Relaxed structures: P212121 KAs(001) on Fm-3m SrS(100)

4 cells of KAs(001) on 9 of SrS(100), with [010] along [011]; the film is strained by −0.2% and −3.7% in the plane and +1.4% along its normal. The learned potential PET-MAD placed the film on the substrate, for up to three pairs of terminations. DFT then relaxed up to 6 Å on each side of the interface, with the rest of the substrate held and the rest of the film rigid, and the same atoms of each slab alone.

The interface (64 As, 64 K, 54 S and 54 Sr atoms), relaxed in r2SCAN+rVV10:
236
Lattice="12.7808 0 0 0 12.7808 0 0 0 53.76" pbc="T T F"
S 0.004 0.003 6.918
S 4.264 0.003 6.918
S 8.524 0.003 6.918
S 0.004 4.264 6.918
S 4.264 4.264 6.918
S 8.524 4.264 6.918
S 0.004 8.524 6.918
S 4.264 8.524 6.918
S 8.524 8.524 6.918
Sr 2.134 2.133 6.963
Sr 6.394 2.133 6.963
Sr 10.654 2.133 6.963
Sr 2.134 6.393 6.963
Sr 6.394 6.393 6.963
Sr 10.654 6.393 6.963
Sr 2.134 10.653 6.963
Sr 6.394 10.653 6.963
Sr 10.654 10.653 6.963
Sr 0.005 0.004 9.905
Sr 4.265 0.004 9.905
Sr 8.525 0.004 9.905
S 2.133 2.134 9.921
S 6.393 2.134 9.921
S 10.654 2.134 9.921
Sr 0.005 4.264 9.905
Sr 4.265 4.264 9.905
Sr 8.525 4.264 9.905
S 2.133 6.395 9.921
S 6.393 6.395 9.921
S 10.654 6.395 9.921
Sr 0.005 8.524 9.905
Sr 4.265 8.524 9.905
Sr 8.525 8.524 9.905
S 2.133 10.655 9.921
S 6.393 10.655 9.921
S 10.654 10.655 9.921
S 0 0 12.927
S 4.26 0 12.927
S 8.521 0 12.927
Sr 2.13 2.13 12.927
Sr 6.39 2.13 12.927
Sr 10.651 2.13 12.927
S 0 4.26 12.927
S 4.26 4.26 12.927
S 8.521 4.26 12.927
Sr 2.13 6.39 12.927
Sr 6.39 6.39 12.927
Sr 10.651 6.39 12.927
S 0 8.521 12.927
S 4.26 8.521 12.927
S 8.521 8.521 12.927
Sr 2.13 10.651 12.927
Sr 6.39 10.651 12.927
Sr 10.651 10.651 12.927
Sr 0 0 15.94
Sr 4.26 0 15.94
Sr 8.521 0 15.94
S 2.13 2.13 15.94
S 6.39 2.13 15.94
S 10.651 2.13 15.94
Sr 0 4.26 15.94
Sr 4.26 4.26 15.94
Sr 8.521 4.26 15.94
S 2.13 6.39 15.94
S 6.39 6.39 15.94
S 10.651 6.39 15.94
Sr 0 8.521 15.94
Sr 4.26 8.521 15.94
Sr 8.521 8.521 15.94
S 2.13 10.651 15.94
S 6.39 10.651 15.94
S 10.651 10.651 15.94
S 4.251 0.002 18.869
S 8.546 -0.001 18.852
Sr 6.397 2.141 18.915
Sr 6.387 6.379 18.938
S 8.518 8.515 18.924
Sr 2.11 10.638 18.945
Sr 6.385 10.643 18.888
Sr 10.686 10.615 18.913
S 12.771 0.006 18.959
Sr 2.108 2.147 18.985
Sr 10.671 2.161 18.964
S 4.261 4.249 18.987
S 8.528 4.259 18.997
Sr 2.116 6.371 19.014
Sr 10.668 6.385 19.049
S 0.015 8.502 19.008
S 4.254 8.52 18.961
S 12.773 4.258 19.067
Sr 8.587 12.721 21.669
Sr 4.274 12.767 21.722
Sr 8.498 8.611 21.838
S 6.403 10.733 21.849
S 6.424 2.027 21.887
S 6.376 6.407 21.896
Sr 4.289 8.586 21.913
S 10.637 10.63 21.871
Sr 12.722 12.749 21.917
S 2.177 2.042 22.012
S 10.599 2.084 22.039
Sr 4.303 4.197 21.983
Sr 8.494 4.218 22.009
S 2.174 6.374 22.036
S 2.16 10.707 21.951
S 10.57 6.45 22.137
Sr 0.032 8.572 22.108
Sr 12.752 4.186 22.271
K 6.875 0.288 24.57
K 7.094 6.635 24.788
K 2.025 12.23 24.856
K 1.877 6.092 25.059
K 10.667 1.677 25.354
K 10.674 7.873 25.449
As 0.778 9.341 25.547
As 0.776 3.107 25.574
As 6.76 3.569 25.608
As 6.772 9.844 25.607
As 11.815 11.153 25.849
As 11.781 4.742 26.092
K 4.04 2.051 26.156
K 4.075 8.367 26.386
As 5.098 11.469 26.602
As 5.136 5.123 26.72
As 7.739 1.9 27.186
As 7.757 8.342 27.326
As 1.157 1.463 27.391
As 1.064 7.933 27.542
K 8.886 11.482 27.477
K 8.876 5.018 27.692
As 12.11 12.659 27.829
As 12.075 6.297 28.052
K 2.139 11.026 28.15
As 6.055 0.349 28.207
K 2.146 4.64 28.18
As 6.103 6.743 28.367
K 11.562 9.61 29.007
K 11.751 3.136 29.075
K 6 3.475 29.477
K 5.998 9.944 29.488
K 2.66 1.101 30.23
K 9.051 1.101 30.23
K 2.66 7.492 30.23
K 9.051 7.492 30.23
As 2.81 4.284 31.401
As 9.201 4.284 31.401
As 2.81 10.675 31.401
As 9.201 10.675 31.401
K 5.596 5.998 31.748
K 11.987 5.998 31.748
K 5.596 12.389 31.748
K 11.987 12.389 31.748
As 4.508 2.769 32.339
As 10.898 2.769 32.339
As 4.508 9.159 32.339
As 10.898 9.159 32.339
As 2.115 5.953 33.128
As 8.505 5.953 33.128
As 2.115 12.343 33.128
As 8.505 12.343 33.128
K 1.01 2.803 33.724
K 7.4 2.803 33.724
K 1.01 9.193 33.724
K 7.4 9.193 33.724
As 3.797 1.113 34.069
As 10.187 1.113 34.069
As 3.797 7.503 34.069
As 10.187 7.503 34.069
K 3.967 4.293 35.249
K 10.357 4.293 35.249
K 3.967 10.683 35.249
K 10.357 10.683 35.249
K 0.774 0.097 36.081
K 7.165 0.097 36.081
K 0.774 6.487 36.081
K 7.165 6.487 36.081
As 0.629 3.302 37.265
As 7.019 3.302 37.265
As 0.629 9.692 37.265
As 7.019 9.692 37.265
K 4.231 1.588 37.601
K 10.621 1.588 37.601
K 4.231 7.979 37.601
K 10.621 7.979 37.601
As 5.321 4.813 38.205
As 11.711 4.813 38.205
As 5.321 11.203 38.205
As 11.711 11.203 38.205
As 1.336 1.633 38.986
As 7.726 1.633 38.986
As 1.336 8.024 38.986
As 7.726 8.024 38.986
K 2.42 4.791 39.589
K 8.811 4.791 39.589
K 2.42 11.182 39.589
K 8.811 11.182 39.589
As 6.023 0.101 39.92
As 12.414 0.101 39.92
As 6.023 6.491 39.92
As 12.414 6.491 39.92
K 5.852 3.293 41.103
K 12.242 3.293 41.103
K 5.852 9.683 41.103
K 12.242 9.683 41.103
K 2.595 1.05 41.984
K 8.986 1.05 41.984
K 2.595 7.441 41.984
K 8.986 7.441 41.984
As 2.772 4.282 43.164
As 9.163 4.282 43.164
As 2.772 10.673 43.164
As 9.163 10.673 43.164
K 5.619 5.932 43.453
K 12.01 5.932 43.453
K 5.619 12.323 43.453
K 12.01 12.323 43.453
As 4.513 2.719 43.987
As 10.903 2.719 43.987
As 4.513 9.109 43.987
As 10.903 9.109 43.987
As 2.119 5.88 44.956
As 8.509 5.88 44.956
As 2.119 12.271 44.956
As 8.509 12.271 44.956
K 1.024 2.557 45.427
K 7.414 2.557 45.427
K 1.024 8.947 45.427
K 7.414 8.947 45.427
As 3.86 1.127 45.749
As 10.25 1.127 45.749
As 3.86 7.517 45.749
As 10.25 7.517 45.749
K 4.248 4.4 46.816
K 10.639 4.4 46.816
K 4.248 10.79 46.816
K 10.639 10.79 46.816

The strained slab of P212121 KAs(001) alone (64 As and 64 K atoms), relaxed in r2SCAN+rVV10:
128
Lattice="12.7808 0 0 0 12.7808 0 0 0 35.84" pbc="T T F"
K 7.479 6.346 6.825
K 1.002 6.39 6.799
K 7.473 12.738 6.825
K 1.032 12.771 6.81
As 0.64 3.285 7.838
As 7.058 3.253 7.845
As 7.053 9.644 7.845
As 0.642 9.674 7.839
K 4.221 1.81 8.171
K 10.597 1.83 8.202
K 4.221 8.194 8.17
K 10.595 8.225 8.208
As 5.3 4.875 8.625
As 5.295 11.266 8.626
As 11.674 11.291 8.648
As 11.669 4.897 8.651
As 7.699 1.647 9.609
As 1.318 1.673 9.589
As 7.698 8.039 9.609
As 1.316 8.059 9.587
K 2.42 4.848 10.142
K 8.795 4.824 10.183
K 2.419 11.233 10.15
K 8.796 11.218 10.176
As 5.939 0.093 10.428
As 12.35 0.12 10.436
As 5.94 6.484 10.428
As 12.347 6.509 10.436
K 5.771 3.326 11.605
K 12.197 3.344 11.621
K 5.775 9.719 11.608
K 12.194 9.733 11.618
K 2.67 1.089 12.491
K 9.06 1.089 12.491
K 2.67 7.479 12.491
K 9.06 7.479 12.491
As 2.82 4.272 13.662
As 9.21 4.272 13.662
As 2.82 10.662 13.662
As 9.21 10.662 13.662
K 5.606 5.985 14.009
K 11.996 5.985 14.009
K 5.606 12.376 14.009
K 11.996 12.376 14.009
As 4.518 2.756 14.6
As 10.908 2.756 14.6
As 4.518 9.146 14.6
As 10.908 9.146 14.6
As 2.125 5.94 15.389
As 8.515 5.94 15.389
As 2.125 12.331 15.389
As 8.515 12.331 15.389
K 1.019 2.79 15.986
K 7.41 2.79 15.986
K 1.019 9.18 15.986
K 7.41 9.18 15.986
As 3.806 1.1 16.33
As 10.197 1.1 16.33
As 3.806 7.49 16.33
As 10.197 7.49 16.33
K 3.976 4.28 17.51
K 10.367 4.28 17.51
K 3.976 10.67 17.51
K 10.367 10.67 17.51
K 0.784 0.084 18.342
K 7.174 0.084 18.342
K 0.784 6.474 18.342
K 7.174 6.474 18.342
As 0.638 3.289 19.526
As 7.029 3.289 19.526
As 0.638 9.68 19.526
As 7.029 9.68 19.526
K 4.24 1.576 19.862
K 10.63 1.576 19.862
K 4.24 7.966 19.862
K 10.63 7.966 19.862
As 5.33 4.8 20.466
As 11.721 4.8 20.466
As 5.33 11.19 20.466
As 11.721 11.19 20.466
As 1.345 1.621 21.247
As 7.736 1.621 21.247
As 1.345 8.011 21.247
As 7.736 8.011 21.247
K 2.43 4.779 21.85
K 8.82 4.779 21.85
K 2.43 11.169 21.85
K 8.82 11.169 21.85
As 6.033 0.088 22.181
As 12.423 0.088 22.181
As 6.033 6.478 22.181
As 12.423 6.478 22.181
K 5.861 3.28 23.364
K 12.252 3.28 23.364
K 5.861 9.67 23.364
K 12.252 9.67 23.364
K 2.605 1.038 24.245
K 8.995 1.038 24.245
K 2.605 7.428 24.245
K 8.995 7.428 24.245
As 2.782 4.269 25.425
As 9.172 4.269 25.425
As 2.782 10.66 25.425
As 9.172 10.66 25.425
K 5.629 5.919 25.714
K 12.019 5.919 25.714
K 5.629 12.31 25.714
K 12.019 12.31 25.714
As 4.523 2.706 26.248
As 10.913 2.706 26.248
As 4.523 9.096 26.248
As 10.913 9.096 26.248
As 2.128 5.867 27.217
As 8.519 5.867 27.217
As 2.128 12.258 27.217
As 8.519 12.258 27.217
K 1.034 2.544 27.688
K 7.424 2.544 27.688
K 1.034 8.934 27.688
K 7.424 8.934 27.688
As 3.869 1.114 28.011
As 10.26 1.114 28.011
As 3.869 7.504 28.011
As 10.26 7.504 28.011
K 4.258 4.387 29.077
K 10.648 4.387 29.077
K 4.258 10.777 29.077
K 10.648 10.777 29.077
